Relaxed structures: Pm-3m TlBr(100) on Pm-3m SrTiO3(100)

2 cells of TlBr(100) on 2 of SrTiO3(100), with [01-1] along [011]; the film is strained by −1.3% and −1.3% in the plane and +1.1% along its normal. The learned potential PET-MAD placed the film on the substrate, for up to three pairs of terminations. DFT then relaxed up to 6 Å on each side of the interface, with the rest of the substrate held and the rest of the film rigid, and the same atoms of each slab alone.

The interface (10 Br, 30 O, 10 Sr, 10 Ti and 10 Tl atoms), relaxed in r2SCAN+rVV10:
70
Lattice="3.902 3.902 0 -3.902 3.902 0 0 0 51.84" pbc="T T F"
O 1.948 1.948 6.693
O 1.948 5.85 6.693
Sr -3.898 3.904 6.902
Sr 0.004 3.904 6.902
O -0.001 1.949 8.639
Ti -1.95 1.952 8.594
Ti 1.952 1.952 8.594
O -1.952 3.9 8.638
O 1.95 3.9 8.638
O -0.001 5.851 8.639
O 1.95 1.949 10.604
Sr -3.9 3.903 10.647
Sr 0.002 3.903 10.647
O 1.95 5.851 10.604
Ti -1.951 1.951 12.54
O 0 1.951 12.54
Ti 1.951 1.951 12.54
O -1.951 3.902 12.54
O 1.951 3.902 12.54
O 0 5.853 12.54
Sr 0 0 14.491
O -1.951 1.951 14.491
O 1.951 1.951 14.491
Sr 0 3.902 14.491
Ti -1.951 1.951 16.442
O 0 1.951 16.442
Ti 1.951 1.951 16.442
O -1.951 3.902 16.442
O 1.951 3.902 16.442
O 0 5.853 16.442
Sr 0 0 18.393
O -1.951 1.951 18.393
O 1.951 1.951 18.393
Sr 0 3.902 18.393
O 0.015 1.881 20.336
Ti 1.921 1.926 20.323
O -1.85 3.913 20.332
O 1.883 3.913 20.332
Ti 1.918 5.831 20.324
O 0.015 5.948 20.332
O -1.936 1.966 22.288
Sr -0.024 3.879 22.338
O -1.93 5.871 22.288
Sr 3.876 3.881 22.381
Ti 1.893 1.894 24.148
Ti 1.892 5.795 24.149
O 0.038 1.988 24.171
O -1.925 3.94 24.174
O 1.984 3.94 24.183
O 0.038 5.876 24.182
Tl -0.015 3.888 26.242
Br 1.944 1.946 27.499
Br 1.94 5.846 27.501
Tl 3.895 3.9 29.274
Tl -0.006 3.902 29.703
Br 1.944 1.95 31.499
Br 1.944 5.852 31.499
Tl -0.007 3.901 33.495
Tl 3.895 3.901 33.495
Br 1.944 1.95 35.492
Br 1.944 5.852 35.492
Tl -0.007 3.901 37.489
Tl 3.895 3.901 37.489
Br 1.944 1.95 39.486
Br 1.944 5.852 39.486
Tl 3.897 3.9 41.278
Tl -0.007 3.898 41.749
Br 1.944 1.952 43.557
Br 1.94 5.852 43.562
Tl 0.004 0.004 45.136

The strained slab of Pm-3m TlBr(100) alone (10 Br and 10 Tl atoms), relaxed in r2SCAN+rVV10:
20
Lattice="3.902 3.902 0 -3.902 3.902 0 0 0 33.6" pbc="T T F"
Tl -0.007 3.907 7.23
Br 1.942 1.957 8.753
Br 1.941 5.861 8.752
Tl -0.01 0.009 10.56
Tl -0.008 3.913 11.003
Br 1.941 1.96 12.811
Br 1.941 5.861 12.811
Tl -0.01 3.91 14.808
Tl 3.892 3.91 14.808
Br 1.941 1.96 16.805
Br 1.941 5.861 16.805
Tl -0.01 3.91 18.802
Tl 3.892 3.91 18.802
Br 1.941 1.96 20.799
Br 1.941 5.861 20.799
Tl -0.008 0.008 22.591
Tl -0.01 3.908 23.061
Br 1.941 1.962 24.87
Br 1.938 5.862 24.874
Tl 0.002 0.014 26.449

The interface (10 Br, 30 O, 10 Sr, 10 Ti and 10 Tl atoms), relaxed in r2SCAN+rVV10:
70
Lattice="3.902 3.902 0 -3.902 3.902 0 0 0 53.76" pbc="T T F"
O 0.046 1.979 7.388
O -1.913 3.936 7.382
O 1.989 3.936 7.382
O 0.046 5.881 7.388
Ti 1.89 1.905 7.476
Ti 1.89 5.807 7.476
Sr -0.035 3.886 9.216
Sr 3.867 3.886 9.216
O -1.932 1.957 9.316
O -1.932 5.859 9.316
Ti 1.908 1.948 11.284
O 0.022 1.952 11.266
O -1.923 3.902 11.267
O 1.979 3.902 11.267
Ti 1.908 5.85 11.284
O 0.022 5.854 11.266
Sr 0 0 13.206
O -1.951 1.951 13.206
O 1.951 1.951 13.206
Sr 0 3.902 13.206
Ti -1.951 1.951 15.157
O 0 1.951 15.157
Ti 1.951 1.951 15.157
O -1.951 3.902 15.157
O 1.951 3.902 15.157
O 0 5.853 15.157
Sr 0 0 17.108
O -1.951 1.951 17.108
O 1.951 1.951 17.108
Sr 0 3.902 17.108
Ti -1.951 1.951 19.059
O 0 1.951 19.059
Ti 1.951 1.951 19.059
O -1.951 3.902 19.059
O 1.951 3.902 19.059
O 0 5.853 19.059
O -1.931 1.951 21.007
O 1.929 1.95 20.995
Sr -3.892 3.9 20.965
Sr 0.009 3.903 20.965
O 0.009 5.861 22.916
Ti -1.917 1.948 22.971
O 0.001 1.94 23.008
O -1.93 3.895 22.965
O 1.953 3.907 22.962
Ti -1.921 5.851 23.02
Sr -3.845 3.85 24.737
Sr 0.056 3.947 24.738
O -1.898 5.854 24.891
O 1.845 5.853 24.922
Tl -1.204 1.932 27.334
Br -3.015 3.852 28.745
Br 0.885 3.906 28.745
Tl -1.048 5.827 30.56
Tl -1.021 1.923 30.938
Br -2.975 3.875 32.755
Br 0.927 3.875 32.755
Tl -1.024 1.924 34.752
Tl -1.024 5.826 34.752
Br -2.975 3.875 36.749
Br 0.927 3.875 36.749
Tl -1.024 1.924 38.745
Tl -1.024 5.826 38.745
Br -2.975 3.875 40.742
Br 0.927 3.875 40.742
Tl -1.022 5.825 42.534
Tl -1.024 1.921 43.005
Br -2.975 3.877 44.813
Br 0.924 3.876 44.818
Tl -1.013 5.831 46.393
